Relaxed structures: In0.6875Al0.3125As0.125Sb0.875/Al0.375Ga0.625Sb on Al0.375Ga0.625Sb(001)

Each layer is strained to the substrate's lattice, and an alloy is one quasirandom cell.

Bulk In0.6875Al0.3125As0.125Sb0.875, strained in its (001) plane (5 Al, 2 As, 11 In and 14 Sb atoms), relaxed in r2SCAN+rVV10:
32
Lattice="8.6691 0 0 0 8.6691 0 0 0 13.1684" pbc="T T T"
In 4.323 4.394 0.725
In 4.34 8.606 0.704
In 0.001 0.043 0.806
In 0.017 4.299 0.831
Sb 2.21 0.079 2.53
Sb 2.202 4.252 2.549
Sb 6.474 4.346 2.477
Sb 6.467 8.655 2.462
Al 2.212 2.168 4.186
In 6.465 2.156 4.167
In 2.195 6.497 4.207
In 6.479 6.51 4.184
Sb 0.072 2.103 5.778
Sb 4.272 2.191 5.879
Sb 8.646 6.563 5.885
Sb 4.366 6.467 5.976
Al 4.343 0.022 7.409
Al 8.657 0.021 7.423
Al 4.447 4.298 7.517
In 8.569 4.309 7.51
Sb 2.174 8.645 8.918
Sb 6.488 0.085 8.984
Sb 2.263 4.352 8.997
As 6.398 4.261 9.061
Al 6.468 2.266 10.529
In 2.16 2.144 10.637
In 6.413 6.44 10.631
In 2.267 6.518 10.719
Sb 4.43 2.172 12.211
Sb 8.541 2.189 12.192
As 4.351 6.495 12.304
Sb 8.665 6.491 12.308

A superlattice of the two layers (15 Al, 2 As, 15 Ga, 18 In and 46 Sb atoms), relaxed in r2SCAN:
96
Lattice="8.6691 0 0 0 8.6691 0 0 0 38.1368" pbc="T T T"
In 0.049 0.01 0.846
In 0.039 4.322 0.839
In 4.305 4.334 0.822
In 4.293 8.666 0.794
Sb 6.501 4.334 2.495
Sb 6.483 8.666 2.465
Sb 2.198 0.076 2.626
Sb 2.179 4.251 2.615
Al 2.196 2.173 4.243
In 6.485 2.151 4.192
In 6.477 6.514 4.185
In 2.197 6.488 4.263
Sb 0.067 2.102 5.823
Sb 4.282 2.193 5.89
Sb 8.631 6.563 5.905
Sb 4.381 6.466 5.994
Al 4.348 0.023 7.412
Al 8.653 0.015 7.441
Al 4.453 4.297 7.523
In 8.564 4.313 7.527
Sb 2.179 8.644 8.912
Sb 6.485 0.086 8.983
Sb 2.268 4.354 8.993
As 6.394 4.264 9.063
Al 6.464 2.267 10.51
In 2.163 2.144 10.624
In 6.41 6.442 10.618
In 2.269 6.521 10.707
Sb 4.435 2.169 12.188
Sb 8.535 2.192 12.156
As 4.354 6.501 12.286
Sb 8.662 6.491 12.281
In 8.653 0.05 13.926
In 4.327 4.395 13.855
In 4.354 8.608 13.851
In 0.013 4.295 13.959
Sb 2.192 0.096 15.621
Sb 6.473 4.348 15.605
Sb 6.48 8.659 15.618
Sb 2.203 4.246 15.656
Al 2.195 2.163 17.282
In 6.474 2.173 17.308
In 2.168 6.513 17.263
In 6.502 6.498 17.324
Sb 0.089 2.174 18.91
Sb 4.246 2.166 18.966
Sb 0.017 6.499 19.013
Sb 4.318 6.506 19.021
Al 0.017 0.025 20.485
Ga 4.316 0.012 20.503
Ga 0.02 4.317 20.473
Ga 4.314 4.324 20.498
Sb 6.496 0.013 22
Sb 2.161 4.334 22.025
Sb 6.508 4.319 21.982
Sb 2.171 8.668 22.039
Al 6.498 2.171 23.545
Ga 2.168 6.494 23.537
Ga 6.499 6.494 23.499
Al 2.17 2.171 23.559
Sb 4.343 6.491 25.046
Sb 8.659 6.501 25.042
Sb 4.338 2.178 25.082
Sb 8.665 2.166 25.076
Ga 4.337 4.344 26.59
Al 8.666 4.342 26.589
Al 4.338 8.661 26.591
Al 8.666 8.66 26.594
Sb 2.179 4.339 28.111
Sb 6.491 4.338 28.114
Sb 2.169 8.663 28.122
Sb 6.5 8.664 28.126
Ga 2.175 2.172 29.634
Ga 6.494 2.172 29.632
Ga 2.175 6.495 29.637
Ga 6.495 6.495 29.635
Sb 8.666 2.175 31.14
Sb 8.667 6.49 31.136
Sb 4.338 2.167 31.161
Sb 4.337 6.501 31.154
Ga 4.34 4.341 32.671
Ga 8.665 4.338 32.657
Ga 4.34 8.661 32.672
Al 8.665 8.662 32.659
Sb 2.162 4.337 34.168
Sb 6.508 4.342 34.194
Sb 2.171 8.661 34.179
Sb 6.499 8.656 34.202
Al 2.168 2.168 35.7
Al 6.504 2.166 35.726
Ga 2.155 6.494 35.688
Ga 6.516 6.496 35.735
Sb 0.015 2.165 37.225
Sb 4.324 2.176 37.216
Sb 0.028 6.502 37.245
Sb 4.31 6.491 37.205
